Relaxed crystal structures

InGeSi (I4/mmm), relaxed in r2SCAN:
{"group": "I4/mmm", "cell": {"a": 3.504, "c": 21.539}, "sites": [["In", "4e", 0, 0, 0.2078], ["Ge", "4e", 0, 0, 0.0843], ["Si", "4e", 0, 0, 0.445]]}

InGeSi (Cmcm), relaxed in r2SCAN:
{"group": "Cmcm", "cell": {"a": 3.93, "b": 234.342, "c": 3.93}, "sites": [["Si", "4c", 0, 0.0029, 0.25], ["Si", "4c", 0.5, 0.0086, 0.25], ["Si", "4c", 0.5, 0.0143, 0.75], ["Si", "4c", 0, 0.02, 0.75], ["Si", "4c", 0, 0.0257, 0.25], ["Si", "4c", 0.5, 0.0315, 0.25], ["Si", "4c", 0.5, 0.0372, 0.75], ["Si", "4c", 0, 0.0429, 0.75], ["Si", "4c", 0, 0.0486, 0.25], ["Si", "4c", 0.5, 0.0543, 0.25], ["Si", "4c", 0.5, 0.06, 0.75], ["Si", "4c", 0, 0.0658, 0.75], ["Si", "4c", 0, 0.0715, 0.25], ["Ge", "4c", 0.5, 0.0774, 0.25], ["Ge", "4c", 0.5, 0.0835, 0.75], ["Ge", "4c", 0, 0.0897, 0.75], ["Ge", "4c", 0, 0.0958, 0.25], ["Ge", "4c", 0.5, 0.1019, 0.25], ["Ge", "4c", 0.5, 0.1081, 0.75], ["Ge", "4c", 0, 0.1142, 0.75], ["Ge", "4c", 0, 0.1204, 0.25], ["Ge", "4c", 0.5, 0.1265, 0.25], ["Ge", "4c", 0.5, 0.1327, 0.75], ["Ge", "4c", 0, 0.1388, 0.75], ["Ge", "4c", 0, 0.1451, 0.25], ["Ge", "4c", 0.5, 0.1512, 0.25], ["In", "4c", 0.5, 0.1592, 0.75], ["In", "4c", 0, 0.1659, 0.25], ["In", "4c", 0.5, 0.1732, 0.75], ["In", "4c", 0, 0.1803, 0.25], ["In", "4c", 0.5, 0.1879, 0.75], ["In", "4c", 0, 0.1952, 0.25], ["In", "4c", 0.5, 0.2026, 0.75], ["In", "4c", 0, 0.2098, 0.25], ["In", "4c", 0.5, 0.2171, 0.75], ["In", "4c", 0, 0.2244, 0.25], ["In", "4c", 0.5, 0.2318, 0.75], ["In", "4c", 0, 0.239, 0.25], ["In", "4c", 0.5, 0.2464, 0.75]]}

InGeSi (P-3), relaxed in r2SCAN:
{"group": "P-3", "cell": {"a": 6.797, "c": 42.456}, "sites": [["Si", "2c", 0, 0, 0.0278], ["Si", "2d", "1/3", "2/3", 0.0279], ["Si", "2d", "2/3", "1/3", 0.0277], ["Si", "6g", 0.3335, 0.0003, 0.0457], ["Si", "6g", 0.3337, 0.0005, 0.1013], ["Si", "6g", 0.6664, -0.0009, 0.119], ["Ge", "6g", 0.6659, -0.002, 0.1757], ["Ge", "2c", 0, 0, 0.1961], ["Ge", "2d", "1/3", "2/3", 0.1967], ["Ge", "2d", "2/3", "1/3", 0.1948], ["Ge", "2c", 0, 0, 0.2541], ["Ge", "2d", "1/3", "2/3", 0.255], ["Ge", "2d", "2/3", "1/3", 0.252], ["Ge", "6g", 0.3364, 0.005, 0.274], ["In", "2d", "1/3", "2/3", 0.3687], ["In", "6g", 0.6805, 0.601, 0.3365], ["In", "2c", 0, 0, 0.3754], ["In", "6g", 0.6315, 0.0537, 0.4119], ["In", "2d", "2/3", "1/3", 0.4949], ["In", "6g", 0.0376, 0.2801, 0.4607]]}

In (Fm-3m), no spin, relaxed in r2SCAN:
{"group": "Fm-3m", "cell": {"a": 4.716}, "sites": [["In", "4a", 0, 0, 0]]}

InGeSi (P2/m), relaxed in r2SCAN:
{"group": "P2/m", "cell": {"a": 5.593, "b": 3.909, "c": 83.273, "beta": 87.44}, "sites": [["Si", "2m", 0.1187, 0, 0.0115], ["Si", "2n", 0.366, 0.5, 0.0114], ["Si", "2m", 0.8506, 0, 0.0344], ["Si", "2n", 0.6035, 0.5, 0.0344], ["Si", "2m", 0.0882, 0, 0.0573], ["Si", "2n", 0.3354, 0.5, 0.0572], ["Si", "2m", 0.82, 0, 0.0802], ["Si", "2n", 0.573, 0.5, 0.0801], ["Si", "2m", 0.0579, 0, 0.1031], ["Si", "2n", 0.3044, 0.5, 0.103], ["Si", "2m", 0.7877, 0, 0.1259], ["Si", "2n", 0.5438, 0.5, 0.1257], ["Si", "2m", 0.0202, 0, 0.1489], ["Ge", "2n", 0.27, 0.5, 0.1489], ["Ge", "2m", 0.7632, 0, 0.1728], ["Ge", "2n", 0.5054, 0.5, 0.1731], ["Ge", "2m", -0.01, 0, 0.1973], ["Ge", "2n", 0.2459, 0.5, 0.1974], ["Ge", "2m", 0.7298, 0, 0.2217], ["Ge", "2n", 0.474, 0.5, 0.2218], ["Ge", "2m", -0.0419, 0, 0.2461], ["Ge", "2n", 0.2133, 0.5, 0.2461], ["Ge", "2m", 0.6959, 0, 0.2704], ["Ge", "2n", 0.4423, 0.5, 0.2705], ["Ge", "2m", -0.0748, 0, 0.2947], ["Ge", "2n", 0.1826, 0.5, 0.2948], ["In", "2m", 0.7701, 0, 0.3254], ["In", "2n", 0.3443, 0.5, 0.3245], ["In", "2m", 0.4095, 0, 0.3541], ["In", "2n", -0.0639, 0.5, 0.3515], ["In", "2m", 0.0269, 0, 0.3826], ["In", "2n", 0.5526, 0.5, 0.3818], ["In", "2m", 0.6375, 0, 0.412], ["In", "2n", 0.1485, 0.5, 0.4114], ["In", "2m", 0.2585, 0, 0.4416], ["In", "2n", 0.7649, 0.5, 0.4413], ["In", "2m", 0.8824, 0, 0.4709], ["In", "2n", 0.3841, 0.5, 0.4709], ["In", "1g", 0.5, 0, 0.5], ["In", "1f", 0, 0.5, 0.5]]}

InGeSi (I41md), relaxed in r2SCAN:
{"group": "I4_1md", "cell": {"a": 3.956, "c": 19.448}, "sites": [["In", "4a", 0, 0, 0], ["Ge", "4a", 0, 0, 0.3435], ["Si", "4a", 0, 0, 0.6609]]}

InGeSi (P-3m1), relaxed in r2SCAN:
{"group": "P-3m1", "cell": {"a": 3.909, "c": 139.233}, "sites": [["Si", "2c", 0, 0, 0.0085], ["Si", "2d", "1/3", "2/3", 0.014], ["Si", "2d", "1/3", "2/3", 0.0309], ["Si", "2d", "2/3", "1/3", 0.0364], ["Si", "2d", "2/3", "1/3", 0.0534], ["Si", "2c", 0, 0, 0.0588], ["Si", "2c", 0, 0, 0.0758], ["Si", "2d", "1/3", "2/3", 0.0813], ["Si", "2d", "1/3", "2/3", 0.0982], ["Si", "2d", "2/3", "1/3", 0.1037], ["Si", "2d", "2/3", "1/3", 0.1207], ["Si", "2c", 0, 0, 0.1262], ["Si", "2c", 0, 0, 0.1431], ["Ge", "2d", "1/3", "2/3", 0.1488], ["Ge", "2d", "1/3", "2/3", 0.1665], ["Ge", "2d", "2/3", "1/3", 0.1726], ["Ge", "2d", "2/3", "1/3", 0.1902], ["Ge", "2c", 0, 0, 0.1964], ["Ge", "2c", 0, 0, 0.214], ["Ge", "2d", "1/3", "2/3", 0.2201], ["Ge", "2d", "1/3", "2/3", 0.2377], ["Ge", "2d", "2/3", "1/3", 0.2439], ["Ge", "2d", "2/3", "1/3", 0.2615], ["Ge", "2c", 0, 0, 0.2677], ["Ge", "2c", 0, 0, 0.2853], ["Ge", "2d", "1/3", "2/3", 0.2916], ["In", "2d", "1/3", "2/3", 0.3106], ["In", "2d", "2/3", "1/3", 0.325], ["In", "2c", 0, 0, 0.3403], ["In", "2d", "1/3", "2/3", 0.3555], ["In", "2d", "2/3", "1/3", 0.3707], ["In", "2c", 0, 0, 0.3861], ["In", "2d", "1/3", "2/3", 0.4012], ["In", "2d", "2/3", "1/3", 0.4164], ["In", "2c", 0, 0, 0.4316], ["In", "2d", "1/3", "2/3", 0.4468], ["In", "2d", "2/3", "1/3", 0.462], ["In", "2c", 0, 0, 0.4772], ["In", "2d", "1/3", "2/3", 0.4924]]}

InGeSi (C2/m), relaxed in r2SCAN:
{"group": "C2/m", "cell": {"a": 6.758, "b": 11.704, "c": 32.541, "beta": 94.5}, "sites": [["In", "4i", 0.0692, 0, 0.0995], ["In", "4i", 0.3416, 0, 0.9573], ["In", "4i", 0.4335, 0, 0.157], ["In", "8j", -0.0034, 0.2929, 0.9011], ["In", "8j", 0.1615, 0.1345, 0.8398], ["In", "8j", 0.1909, 0.1535, 0.0287], ["Ge", "4i", 0.1374, 0, 0.4387], ["Ge", "4i", 0.4123, 0, 0.239], ["Ge", "4i", 0.4903, 0, 0.4624], ["Ge", "8j", 0.1017, 0.1619, 0.759], ["Ge", "8j", 0.2256, 0.3336, 0.659], ["Ge", "8j", 0.2467, 0.1657, 0.2652], ["Si", "4i", 0.1103, 0, 0.3649], ["Si", "4i", 0.2279, 0, 0.6585], ["Si", "4i", 0.2554, 0, 0.731], ["Si", "8j", 0.0155, 0.1695, 0.5364], ["Si", "8j", 0.1191, 0.3348, 0.3659], ["Si", "8j", 0.1467, 0.3309, 0.4386]]}
